Relaxed structures: P4/nmm CaHBr(001) on C2/m Ga2O3(100)

5 cells of CaHBr(001) on 4 of Ga2O3(100), with [2-10] along [021]; the film is strained by +0.1% and −4.4% in the plane and +3.1% along its normal. The learned potential PET-MAD placed the film on the substrate, for up to three pairs of terminations. DFT then relaxed up to 6 Å on each side of the interface, with the rest of the substrate held and the rest of the film rigid, and the same atoms of each slab alone.

The interface (30 Br, 30 Ca, 64 Ga, 30 H and 96 O atoms), relaxed in r2SCAN+rVV10:
250
Lattice="6.0793 5.807 0 -6.0793 5.807 0 0 0 60.48" pbc="T T F"
O -4.56 4.522 7.032
O -1.52 4.522 7.032
O 1.52 4.522 7.032
O 4.559 4.522 7.032
O -4.562 7.026 7.014
O -1.522 7.026 7.014
O 1.518 7.026 7.014
O 4.557 7.026 7.014
Ga -3.042 5.777 7.291
Ga -0.002 5.777 7.291
Ga 3.038 5.777 7.291
Ga -0.002 11.584 7.291
Ga -1.52 2.866 7.891
Ga 1.519 2.866 7.891
Ga -1.52 8.673 7.891
Ga 1.519 8.673 7.891
O 0 2.854 8.953
O -3.04 8.661 8.953
O 0 8.661 8.953
O 3.039 8.661 8.953
O -3.04 5.8 9.181
O 0 5.8 9.181
O 3.04 5.8 9.181
O 0 11.607 9.181
Ga -4.559 5.769 10.196
Ga -1.52 5.769 10.196
Ga 1.52 5.769 10.196
Ga 4.559 5.769 10.196
Ga -3.042 2.958 10.902
Ga -0.002 2.958 10.902
Ga 3.038 2.958 10.902
Ga -0.002 8.765 10.902
O -1.522 4.153 11.037
O 1.518 4.153 11.037
O -1.522 9.96 11.037
O 1.518 9.96 11.037
O -1.521 1.573 11.106
O 1.519 1.573 11.106
O -1.521 7.38 11.106
O 1.519 7.38 11.106
O 0 2.749 12.925
O -3.04 8.556 12.925
O 0 8.556 12.925
O 3.04 8.556 12.925
O 0 0.141 13.013
O -3.04 5.948 13.013
O 0 5.948 13.013
O 3.04 5.948 13.013
Ga -4.559 7.16 13.093
Ga -1.52 7.16 13.093
Ga 1.52 7.16 13.093
Ga 4.559 7.16 13.093
Ga -3.04 4.341 13.901
Ga 0 4.341 13.901
Ga 3.04 4.341 13.901
Ga 0 10.148 13.901
O -1.52 4.299 14.94
O 1.52 4.299 14.94
O -1.52 10.106 14.94
O 1.52 10.106 14.94
O -1.52 1.485 15.024
O 1.52 1.485 15.024
O -1.52 7.292 15.024
O 1.52 7.292 15.024
Ga 0 1.442 16.062
Ga -3.04 7.249 16.062
Ga 0 7.249 16.062
Ga 3.04 7.249 16.062
Ga -4.559 4.431 16.87
Ga -1.52 4.431 16.87
Ga 1.52 4.431 16.87
Ga 4.559 4.431 16.87
O -3.04 3.035 17.038
O 0 3.035 17.038
O 3.04 3.035 17.038
O -3.04 5.643 16.95
O 0 5.643 16.95
O 3.04 5.643 16.95
O 0 8.842 17.038
O 0 11.45 16.95
O -1.52 4.206 18.867
O 1.52 4.206 18.867
O -1.52 10.013 18.867
O 1.52 10.013 18.867
O -1.52 1.599 18.955
O 1.52 1.599 18.955
Ga 0 2.811 19.035
O -1.52 7.405 18.955
O 1.52 7.405 18.955
Ga -3.04 8.618 19.035
Ga 0 8.618 19.035
Ga 3.04 8.618 19.035
Ga -4.559 5.799 19.842
Ga -1.52 5.799 19.842
Ga 1.52 5.799 19.842
Ga 4.559 5.799 19.842
O -3.04 5.756 20.881
O 0 5.756 20.881
O 3.04 5.756 20.881
O 0 11.563 20.881
O -3.04 2.943 20.965
O 0 2.943 20.965
O 3.04 2.943 20.965
O 0 8.749 20.965
Ga -1.52 2.9 22.004
Ga 1.52 2.9 22.004
Ga -1.52 8.707 22.004
Ga 1.52 8.707 22.004
Ga 0 0.081 22.811
Ga -3.04 5.888 22.811
Ga 0 5.888 22.811
Ga 3.04 5.888 22.811
O -4.559 7.1 22.891
O -1.52 7.1 22.891
O 1.52 7.1 22.891
O 4.559 7.1 22.891
O -4.559 4.492 22.979
O -1.52 4.492 22.979
O 1.52 4.492 22.979
O 4.559 4.492 22.979
O -3.038 5.661 24.798
O 0.001 5.668 24.802
O 3.034 5.668 24.803
O -0.004 11.468 24.798
O -3.042 3.08 24.873
O -0.005 3.087 24.867
O 3.038 3.089 24.867
O 0.003 8.889 24.876
Ga -1.523 4.281 24.991
Ga 1.516 4.283 24.988
Ga -1.52 10.087 24.986
Ga 1.521 10.086 24.988
Ga -0.012 1.47 25.701
Ga -3.033 7.278 25.7
Ga 0.011 7.276 25.722
Ga 3.028 7.276 25.724
O -4.562 7.241 26.698
O -1.518 7.247 26.723
O 4.554 7.241 26.729
O 1.519 7.246 26.76
O -4.552 4.371 26.937
O -1.522 4.381 26.94
O 1.509 4.395 26.935
O 4.558 4.385 26.931
Ga -3.037 4.364 28.001
Ga -0.005 4.375 28
Ga 3.034 4.38 27.981
Ga 0.002 10.169 27.98
Ga -1.516 1.449 28.618
Ga 1.518 1.458 28.576
Ga -1.527 7.277 28.609
Ga 1.517 7.268 28.664
O 0.016 0.202 28.845
O -0.001 2.707 28.835
O -3.058 8.527 28.818
O -3.039 6.025 28.851
O -0.015 6.014 28.896
O 3.042 6.006 28.894
O -0.01 8.533 28.873
O 3.051 8.525 28.885
Br 0.249 3.837 31.914
Br -3.434 4.99 31.917
Br 5.076 6.181 31.913
Br 1.454 7.315 31.851
Br -2.175 8.456 31.911
Ca 2.664 4.994 33.25
Ca 1.449 1.51 33.284
Ca -2.201 2.68 33.265
Ca -0.98 6.146 33.264
Ca 0.235 9.639 33.25
H -0.377 2.093 34.573
H 2.065 3.255 34.581
H -1.59 4.413 34.585
H 4.489 4.413 34.556
H -5.247 5.571 34.581
H 0.848 5.581 34.561
H -2.804 6.733 34.572
H 3.263 6.738 34.573
H -0.363 7.894 34.572
H 2.05 9.05 34.562
Ca 0.236 3.834 35.876
Ca -3.417 4.991 35.876
Ca 5.092 6.155 35.874
Ca 1.45 7.316 35.885
Ca -2.194 8.478 35.874
Br 1.449 1.509 37.235
Br -2.198 2.671 37.235
Br 2.665 4.993 37.235
Br -0.983 6.155 37.235
Br 0.233 9.639 37.235
Br 0.238 3.833 39.984
Br -3.409 4.995 39.984
Br 5.101 6.156 39.984
Br 1.454 7.317 39.984
Br -2.194 8.479 39.984
Ca 1.453 1.51 41.349
Ca -2.194 2.671 41.349
Ca 2.669 4.994 41.349
Ca -0.978 6.155 41.349
Ca 0.238 9.64 41.349
H -0.369 2.086 42.663
H 2.058 3.254 42.68
H -1.589 4.415 42.68
H 4.495 4.409 42.663
H -5.237 5.577 42.68
H 0.847 5.57 42.663
H -2.8 6.732 42.663
H 3.274 6.738 42.68
H -0.373 7.9 42.68
H 2.063 9.055 42.663
Ca 0.234 3.832 43.992
Ca -3.414 4.993 43.992
Ca 5.097 6.154 43.992
Ca 1.45 7.316 43.992
Ca -2.198 8.477 43.992
Br 1.449 1.509 45.357
Br -2.198 2.671 45.357
Br 2.665 4.993 45.357
Br -0.983 6.155 45.357
Br 0.233 9.639 45.357
Br 0.238 3.833 48.106
Br -3.409 4.995 48.106
Br 5.101 6.156 48.106
Br 1.454 7.317 48.106
Br -2.194 8.479 48.106
Ca 1.447 1.51 49.455
Ca -2.2 2.672 49.455
Ca 2.663 4.995 49.455
Ca -0.984 6.156 49.455
Ca 0.231 9.64 49.455
H -0.373 2.088 50.764
H 2.058 3.254 50.779
H -1.59 4.416 50.779
H 4.49 4.411 50.764
H -5.237 5.577 50.779
H 0.842 5.572 50.764
H -2.805 6.733 50.764
H 3.274 6.738 50.779
H -0.374 7.9 50.779
H 2.058 9.056 50.764
Ca 0.233 3.834 52.083
Ca -3.414 4.996 52.083
Ca 5.097 6.157 52.083
Ca 1.449 7.318 52.083
Ca -2.198 8.48 52.083
Br 1.449 1.513 53.479
Br -2.198 2.674 53.479
Br 2.665 4.997 53.479
Br -0.982 6.159 53.479
Br 0.233 9.643 53.479

The strained slab of P4/nmm CaHBr(001) alone (30 Br, 30 Ca and 30 H atoms), relaxed in r2SCAN+rVV10:
90
Lattice="6.0793 5.807 0 -6.0793 5.807 0 0 0 35.84" pbc="T T F"
Br 0.232 3.834 7.11
Br -3.416 4.995 7.11
Br 5.095 6.157 7.11
Br 1.448 7.318 7.11
Br -2.2 8.479 7.11
Ca 1.448 1.51 8.504
Ca -2.2 2.672 8.504
Ca 2.664 4.995 8.504
Ca -0.984 6.156 8.504
Ca 0.232 9.64 8.504
H -0.374 2.088 9.81
H 2.057 3.251 9.825
H -1.59 4.412 9.825
H 4.489 4.411 9.81
H -5.238 5.574 9.825
H 0.842 5.573 9.81
H -2.806 6.734 9.81
H 3.273 6.735 9.825
H -0.374 7.896 9.825
H 2.057 9.057 9.81
Ca 0.232 3.831 11.134
Ca -3.415 4.992 11.134
Ca 5.096 6.154 11.134
Ca 1.448 7.315 11.134
Ca -2.199 8.477 11.134
Br 1.449 1.507 12.486
Br -2.199 2.668 12.486
Br 2.665 4.991 12.486
Br -0.983 6.152 12.486
Br 0.233 9.636 12.486
Br 0.238 3.831 15.235
Br -3.41 4.992 15.235
Br 5.101 6.153 15.235
Br 1.454 7.315 15.235
Br -2.194 8.476 15.235
Ca 1.453 1.507 16.6
Ca -2.194 2.669 16.6
Ca 2.669 4.991 16.6
Ca -0.978 6.153 16.6
Ca 0.237 9.637 16.6
H -0.369 2.084 17.914
H 2.058 3.251 17.931
H -1.59 4.413 17.931
H 4.495 4.406 17.914
H -5.237 5.574 17.931
H 0.847 5.568 17.914
H -2.801 6.729 17.914
H 3.274 6.736 17.931
H -0.374 7.897 17.931
H 2.063 9.052 17.914
Ca 0.234 3.829 19.243
Ca -3.414 4.99 19.243
Ca 5.097 6.152 19.243
Ca 1.45 7.313 19.243
Ca -2.198 8.475 19.243
Br 1.449 1.507 20.608
Br -2.199 2.668 20.608
Br 2.665 4.991 20.608
Br -0.983 6.152 20.608
Br 0.233 9.636 20.608
Br 0.238 3.831 23.357
Br -3.41 4.992 23.357
Br 5.101 6.153 23.357
Br 1.454 7.315 23.357
Br -2.194 8.476 23.357
Ca 1.447 1.508 24.706
Ca -2.2 2.669 24.706
Ca 2.663 4.992 24.706
Ca -0.985 6.153 24.706
Ca 0.231 9.637 24.706
H -0.374 2.085 26.015
H 2.058 3.252 26.03
H -1.59 4.413 26.03
H 4.49 4.408 26.015
H -5.237 5.574 26.03
H 0.842 5.569 26.015
H -2.805 6.731 26.015
H 3.274 6.736 26.03
H -0.374 7.897 26.03
H 2.058 9.053 26.015
Ca 0.233 3.832 27.334
Ca -3.414 4.993 27.334
Ca 5.097 6.154 27.334
Ca 1.449 7.316 27.334
Ca -2.198 8.477 27.334
Br 1.449 1.51 28.73
Br -2.199 2.672 28.73
Br 2.665 4.995 28.73
Br -0.983 6.156 28.73
Br 0.233 9.64 28.73
